Relaxed point defects in Bi2Ge3O9 (P63/m)

Each is one defect in a periodic cell, named by the atoms that it adds and removes. Nearby atoms may have rearranged, and its site needn't be the most stable one. Unless it was free, the lattice is the bulk crystal's, which may come from another functional.

F in place of one O atom (Bi12FGe18O53, charge +1), loosely relaxed in r2SCAN:
84
Lattice="0 0 9.9028 10.503 6.0639 0 0 12.1278 0" pbc="T T T"
Bi 3.521 9.998 0.289
Bi 10.496 10.101 0.279
Bi 7.089 16.178 0.325
O 2.602 3.522 0.941
O 6.28 6.526 1.014
O 1.725 8.193 0.992
O 8.733 8.207 0.983
O 6.011 9.504 0.998
O 9.748 12.583 0.999
O 5.24 14.289 1.011
O 9.517 15.592 0.975
F 2.678 12.759 1.14
O 3.973 7.698 2.433
O 1.167 10.925 2.392
O 5.326 11.727 2.436
O 0.432 1.655 2.468
Ge 3.029 4.289 2.464
O 4.706 4.842 2.496
O 1.857 5.641 2.491
O 8.839 5.648 2.457
Ge 5.307 6.534 2.47
Ge 2.207 7.375 2.467
Ge 9.151 7.39 2.466
Ge 6.481 10.349 2.462
O 8.162 10.898 2.457
Ge 8.794 12.575 2.467
Ge 5.721 13.45 2.475
O 7.483 13.767 2.457
Ge 9.988 16.398 2.454
Ge 1.692 12.594 2.631
O 2.536 3.386 3.88
O 6.243 6.542 3.95
O 1.73 8.211 3.928
O 8.715 8.206 3.945
O 6.017 9.538 3.945
O 9.739 12.58 3.941
O 9.547 15.597 3.943
O 2.776 12.572 3.964
O 5.245 14.258 3.952
Bi 10.469 10.096 4.649
Bi 7.023 16.17 4.646
Bi 3.533 10.098 4.677
Bi 0.012 8.07 5.239
Bi 3.528 2.05 5.262
Bi 6.988 8.096 5.254
O 0.964 2.576 5.924
O 0.775 5.571 5.944
O 1.776 9.967 5.949
O 7.95 14.713 5.946
O 5.275 3.901 5.961
O 7.77 5.597 5.952
O 4.488 8.651 5.963
O 8.742 9.992 5.952
O 4.257 11.661 5.998
Ge 0.512 1.772 7.418
Ge 4.804 4.744 7.415
Ge 1.701 5.572 7.425
Ge 8.725 5.595 7.42
O 5.173 6.461 7.423
O 2.327 7.253 7.405
Ge 3.996 7.816 7.416
Ge 1.302 10.787 7.424
Ge 8.274 10.805 7.432
O 1.654 12.52 7.423
O 8.637 12.536 7.436
Ge 7.483 13.907 7.427
O 10.037 16.538 7.432
O 3.039 4.396 7.47
O 9.332 7.281 7.451
O 6.509 10.503 7.479
Ge 5.179 11.674 7.49
O 5.788 13.372 7.508
O 1.001 2.65 8.852
O 5.238 3.919 8.923
O 0.752 5.61 8.894
O 7.745 5.585 8.877
O 4.471 8.603 8.909
O 1.785 9.945 8.884
O 8.771 9.976 8.894
O 7.969 14.741 8.889
O 4.232 11.648 8.964
Bi 3.675 2.291 9.472
Bi 0.004 8.056 9.581
Bi 7.005 8.082 9.589

F in place of one O atom (Bi12FGe18O53, atomic moments summing to 0.7 μB), loosely relaxed in r2SCAN:
84
Lattice="0 0 9.9028 10.503 6.0639 0 0 12.1278 0" pbc="T T T"
Bi 3.474 10 0.326
Bi 10.484 10.081 0.29
Bi 7.083 16.157 0.332
O 2.604 3.72 0.88
O 6.155 6.468 0.949
O 1.767 8.077 0.95
O 5.956 9.505 0.976
O 9.744 12.548 0.983
O 9.517 15.503 1.013
O 8.551 8.299 1.05
O 5.154 14.366 1.127
F 2.682 12.898 1.327
O 0.439 1.913 2.165
O 1.274 10.866 2.189
O 8.922 5.693 2.259
Ge 9.238 7.441 2.415
Ge 6.49 10.333 2.428
O 5.339 11.712 2.403
Ge 8.782 12.587 2.445
O 7.459 13.763 2.385
Ge 10.074 16.439 2.399
Ge 3.016 4.272 2.5
Ge 5.299 6.51 2.477
Ge 2.204 7.358 2.49
O 3.97 7.682 2.491
O 8.165 10.903 2.46
Ge 5.699 13.438 2.508
O 4.691 4.829 2.63
O 1.858 5.631 2.68
Ge 1.522 12.624 2.803
O 2.545 3.243 3.828
O 6.326 6.547 3.892
O 1.698 8.279 3.887
O 6.058 9.519 3.918
O 9.72 12.637 3.919
O 9.567 15.707 3.925
O 8.82 8.14 3.978
O 2.869 12.489 3.986
O 5.331 14.171 4.056
Bi 10.478 10.063 4.641
Bi 7.012 4.049 4.652
Bi 3.523 10.123 4.668
Bi 7.049 8.095 5.224
Bi 10.486 14.208 5.203
Bi 3.54 14.069 5.273
O 0.95 2.561 5.936
O 0.752 5.544 5.949
O 7.787 5.602 5.944
O 1.765 9.983 5.938
O 8.707 10.005 5.907
O 7.968 14.715 5.943
O 5.314 3.903 6.001
O 4.494 8.656 5.968
O 4.247 11.641 6.052
Ge 0.51 1.765 7.435
Ge 1.692 5.569 7.419
Ge 8.72 5.589 7.424
O 5.159 6.449 7.449
O 2.321 7.25 7.366
Ge 3.992 7.815 7.411
Ge 1.299 10.782 7.426
Ge 8.276 10.791 7.417
O 8.632 12.524 7.435
Ge 7.483 13.898 7.418
O 10.033 16.532 7.437
O 3.032 4.394 7.469
Ge 4.798 4.724 7.452
O 9.333 7.271 7.483
O 6.508 10.494 7.509
Ge 5.176 11.661 7.539
O 1.655 12.514 7.456
O 5.795 13.353 7.507
O 8.798 9.926 8.84
O 1.013 2.632 8.871
O 5.224 3.882 8.949
O 0.749 5.605 8.89
O 7.727 5.559 8.869
O 4.433 8.608 8.914
O 1.778 9.925 8.875
O 7.963 14.726 8.885
O 4.227 11.653 9.012
Bi 3.584 2.266 9.58
Bi 0.008 8.024 9.576
Bi 6.931 8.056 9.583

F in place of one O atom (Bi12FGe18O53, charge -1), loosely relaxed in r2SCAN:
84
Lattice="0 0 9.9028 10.503 6.0639 0 0 12.1278 0" pbc="T T T"
Bi 3.168 13.856 0.009
Bi 3.658 9.883 0.236
Bi 0.019 4.012 0.288
Bi 6.962 4.169 0.336
O 1.708 8.2 0.893
O 9.602 12.559 0.92
O 2.412 3.558 0.979
O 6.08 9.582 0.953
O 6.381 6.543 1.13
O 8.754 8.299 1.11
O 9.563 15.537 1.083
O 4.902 14.31 1.273
O 3.993 7.725 2.311
Ge 1.903 12.73 2.342
O 4.661 4.867 2.405
O 8.893 5.691 2.42
Ge 2.218 7.444 2.4
O 1.257 11.017 2.435
O 7.402 13.784 2.372
Ge 2.975 4.321 2.456
O 1.846 5.722 2.486
Ge 5.295 6.535 2.507
Ge 6.499 10.351 2.478
O 5.325 11.708 2.5
Ge 8.755 12.645 2.465
Ge 10.089 16.486 2.468
Ge 9.233 7.424 2.562
O 8.157 10.954 2.605
Ge 5.649 13.451 2.592
O 0.48 1.68 2.674
O 9.806 12.728 3.847
O 1.793 8.313 3.861
O 5.982 9.44 3.876
O 2.859 12.688 3.862
O 2.585 3.51 3.952
O 8.656 8.166 4.042
O 9.596 15.698 3.964
O 6.121 6.503 4.056
O 5.369 14.183 4.161
Bi 10.395 10.161 4.68
Bi 3.42 10.267 4.686
Bi 7.035 16.109 4.739
Bi 0.098 8.2 5.224
Bi 3.508 2.063 5.303
Bi 6.855 8.103 5.303
O 1.611 10.163 5.823
O 0.676 5.678 5.915
O 8.595 10.189 5.873
O 8.019 14.566 5.905
O 5.322 3.869 6.047
O 4.441 8.845 6.005
O 4.218 11.757 6.095
O 0.881 2.883 6.151
O 7.792 5.385 6.183
O 5.003 6.591 7.145
O 1.713 12.6 7.074
O 3.027 4.436 7.339
Ge 0.526 1.756 7.436
Ge 4.776 4.862 7.399
Ge 1.685 5.584 7.353
O 9.382 7.193 7.37
O 2.243 7.278 7.352
Ge 3.854 8.036 7.464
Ge 8.255 10.827 7.469
Ge 1.502 10.856 7.506
O 5.817 13.421 7.525
Ge 7.501 13.938 7.46
Ge 8.86 5.489 7.566
O 6.487 10.536 7.557
Ge 5.185 11.745 7.559
O 8.611 12.549 7.715
O 10.235 16.479 7.671
O 2.744 9.684 8.14
O 0.744 5.528 8.837
O 8.847 9.844 8.79
O 7.99 14.936 8.818
O 5.285 4.223 8.948
O 0.916 2.389 9.039
O 7.956 5.675 9.073
O 4.629 8.321 9.061
O 4.421 11.69 9.147
F 1.501 11.443 9.351
Bi 7.098 8.048 9.62
Bi 10.368 14.115 9.589

F in place of one O atom (Bi12FGe18O53, charge +1), loosely relaxed in HSE06:
84
Lattice="0 0 9.9028 10.503 6.0639 0 0 12.1278 0" pbc="T T T"
Bi 10.499 10.098 0.247
Bi 3.519 10.004 0.263
Bi 7.092 16.176 0.301
O 2.617 3.529 0.939
O 6.272 6.533 1.021
O 1.72 8.186 1.002
O 8.728 8.2 0.994
O 6.021 9.504 1.01
O 9.741 12.587 1.01
O 5.236 14.284 1.02
O 9.523 15.59 0.986
F 2.671 12.762 1.146
O 3.977 7.686 2.437
O 1.155 10.927 2.396
O 5.333 11.734 2.439
O 0.435 1.646 2.474
Ge 3.026 4.298 2.459
O 4.697 4.844 2.494
O 1.867 5.649 2.49
O 8.848 5.658 2.462
Ge 5.301 6.523 2.471
Ge 2.219 7.374 2.467
Ge 9.164 7.39 2.468
Ge 6.474 10.358 2.465
O 8.149 10.902 2.462
Ge 8.786 12.566 2.469
Ge 5.728 13.449 2.475
O 7.481 13.754 2.459
Ge 9.98 16.407 2.455
Ge 1.684 12.585 2.631
O 2.546 3.386 3.865
O 6.236 6.55 3.943
O 1.728 8.204 3.919
O 8.709 8.199 3.937
O 6.026 9.538 3.94
O 9.733 12.587 3.934
O 5.241 14.249 3.944
O 9.555 15.596 3.934
O 2.761 12.574 3.962
Bi 3.532 10.102 4.708
Bi 10.474 10.095 4.677
Bi 7.019 16.171 4.677
Bi 3.526 2.049 5.229
Bi 0.015 8.071 5.212
Bi 6.987 8.097 5.235
O 0.957 2.574 5.93
O 5.277 3.906 5.97
O 0.78 5.565 5.952
O 7.776 5.588 5.959
O 4.48 8.654 5.977
O 1.78 9.978 5.959
O 8.751 9.999 5.96
O 4.264 11.66 6.003
O 7.942 14.713 5.953
Ge 0.518 1.762 7.415
Ge 4.79 4.743 7.414
Ge 1.706 5.583 7.425
Ge 8.732 5.604 7.419
O 5.163 6.451 7.425
O 2.339 7.251 7.407
O 9.345 7.277 7.448
Ge 4.002 7.807 7.418
Ge 1.293 10.789 7.427
Ge 8.266 10.805 7.43
O 1.649 12.513 7.428
O 8.629 12.528 7.432
Ge 7.488 13.896 7.425
O 10.036 16.55 7.433
O 3.034 4.409 7.465
O 6.507 10.514 7.47
Ge 5.186 11.682 7.487
O 5.8 13.367 7.501
O 0.995 2.644 8.843
O 5.239 3.919 8.912
O 0.756 5.604 8.885
O 7.751 5.575 8.867
O 4.464 8.605 8.902
O 1.788 9.955 8.879
O 8.775 9.983 8.883
O 7.96 14.74 8.877
O 4.238 11.641 8.952
Bi 3.684 2.301 9.494
Bi 0.002 8.053 9.606
Bi 7.005 8.084 9.612

F in place of one O atom (Bi12FGe18O53, atomic moments summing to 0.8 μB), loosely relaxed in HSE06:
84
Lattice="0 0 9.9028 10.503 6.0639 0 0 12.1278 0" pbc="T T T"
Bi 0.009 4.056 0.261
Bi 3.501 10.033 0.264
Bi 7.042 16.168 0.282
F 2.403 12.638 0.547
O 8.812 8.147 0.939
O 2.57 3.45 0.985
O 1.696 8.211 1.046
O 6.059 9.482 1.028
O 9.702 12.617 1.004
O 5.181 14.215 0.984
O 9.548 15.647 0.995
O 6.343 6.516 1.074
O 4.693 4.811 2.432
O 3.987 7.654 2.384
O 1.229 11.009 2.384
O 5.298 11.707 2.427
Ge 3.02 4.255 2.477
O 1.879 5.631 2.459
O 8.881 5.669 2.526
Ge 5.304 6.489 2.477
Ge 2.23 7.359 2.472
Ge 9.231 7.397 2.467
Ge 6.468 10.351 2.481
O 8.131 10.926 2.475
Ge 8.762 12.592 2.473
Ge 5.668 13.433 2.466
O 7.427 13.752 2.482
Ge 10.078 16.47 2.455
O 0.462 1.67 2.58
Ge 1.892 12.704 2.571
O 2.543 3.432 3.937
O 8.608 8.26 3.851
O 9.736 12.599 3.92
O 5.139 14.214 3.925
O 9.621 15.584 3.897
O 6.147 6.516 4.006
O 1.783 8.152 3.959
O 5.991 9.552 3.956
O 2.501 12.492 4.266
Bi 0.008 4.007 4.661
Bi 3.474 10.173 4.699
Bi 7.049 16.186 4.688
Bi 0.028 8.072 5.202
Bi 6.962 8.109 5.219
Bi 3.46 14.098 5.281
O 0.948 2.549 5.932
O 7.866 5.611 5.912
O 4.334 11.709 5.948
O 5.383 3.905 6.028
O 0.77 5.541 5.96
O 4.473 8.778 6.045
O 1.767 9.988 5.986
O 8.802 9.954 5.975
O 7.992 14.724 5.955
Ge 0.51 1.769 7.43
O 3.06 4.435 7.429
Ge 4.819 4.759 7.431
Ge 1.72 5.592 7.42
Ge 8.731 5.609 7.427
O 5.162 6.48 7.36
O 2.34 7.262 7.358
Ge 4 7.838 7.429
O 6.557 10.486 7.416
Ge 8.311 10.798 7.419
Ge 5.243 11.657 7.435
O 8.663 12.525 7.407
Ge 7.524 13.898 7.42
O 9.342 7.281 7.516
Ge 1.293 10.8 7.453
O 1.649 12.525 7.46
O 5.855 13.338 7.51
O 10.038 16.563 7.49
O 1.007 2.701 8.817
O 7.696 5.563 8.834
O 5.23 3.963 8.946
O 0.793 5.614 8.898
O 1.79 9.923 8.877
O 8.782 10.009 8.902
O 4.264 11.568 8.866
O 7.975 14.737 8.883
O 4.425 8.539 8.974
Bi 3.569 2.197 9.489
Bi 7.038 8.068 9.641
Bi 10.492 14.17 9.634

F in place of one O atom (Bi12FGe18O53, charge -1), loosely relaxed in HSE06:
84
Lattice="0 0 9.9028 10.503 6.0639 0 0 12.1278 0" pbc="T T T"
Bi 3.156 13.861 0.052
Bi 3.635 9.897 0.196
Bi 0.008 4.007 0.265
Bi 6.969 4.171 0.305
O 1.712 8.184 0.899
O 9.611 12.575 0.933
O 2.408 3.552 1.002
O 6.077 9.583 0.963
O 6.356 6.545 1.12
O 8.743 8.29 1.113
O 9.583 15.546 1.092
O 4.911 14.287 1.259
O 3.991 7.715 2.328
Ge 1.9 12.739 2.343
O 4.648 4.872 2.415
O 8.906 5.701 2.424
Ge 2.225 7.443 2.404
O 1.251 11.036 2.417
O 7.408 13.776 2.377
Ge 2.97 4.328 2.466
O 1.855 5.726 2.493
Ge 5.289 6.528 2.503
Ge 6.49 10.365 2.473
O 5.329 11.719 2.497
Ge 8.755 12.639 2.465
Ge 10.093 16.499 2.47
Ge 9.238 7.428 2.558
O 8.145 10.962 2.585
Ge 5.662 13.454 2.58
O 0.479 1.681 2.651
O 2.598 3.5 3.946
O 1.784 8.304 3.855
O 6 9.461 3.877
O 2.839 12.691 3.862
O 9.785 12.738 3.853
O 6.12 6.52 4.041
O 8.661 8.15 4.039
O 9.62 15.714 3.964
O 5.359 14.186 4.138
Bi 10.413 10.159 4.717
Bi 3.412 10.26 4.711
Bi 7.036 16.112 4.768
Bi 0.095 8.207 5.195
Bi 3.518 2.053 5.271
Bi 6.867 8.111 5.263
O 1.615 10.172 5.834
O 0.712 5.664 5.917
O 8.625 10.185 5.888
O 8.007 14.577 5.922
O 5.313 3.893 6.035
O 4.415 8.843 6.013
O 0.881 2.854 6.145
O 4.224 11.75 6.085
O 7.808 5.38 6.182
O 1.726 12.59 7.117
O 4.992 6.585 7.161
Ge 0.541 1.747 7.439
O 3.03 4.44 7.366
Ge 4.772 4.862 7.396
Ge 1.693 5.582 7.367
O 9.402 7.192 7.371
O 2.253 7.265 7.385
Ge 3.855 8.023 7.465
O 6.488 10.551 7.525
Ge 8.25 10.824 7.468
Ge 1.49 10.85 7.52
Ge 5.189 11.751 7.541
O 5.83 13.413 7.51
Ge 7.51 13.926 7.465
Ge 8.864 5.504 7.56
O 8.61 12.539 7.691
O 10.226 16.494 7.662
O 2.696 9.663 8.153
O 0.748 5.507 8.837
O 8.829 9.862 8.8
O 7.977 14.904 8.835
O 5.312 4.231 8.927
O 0.913 2.396 9.035
O 4.631 8.357 9.044
O 7.961 5.67 9.062
O 4.405 11.676 9.11
F 1.475 11.405 9.36
Bi 7.079 8.054 9.646
Bi 10.378 14.125 9.625
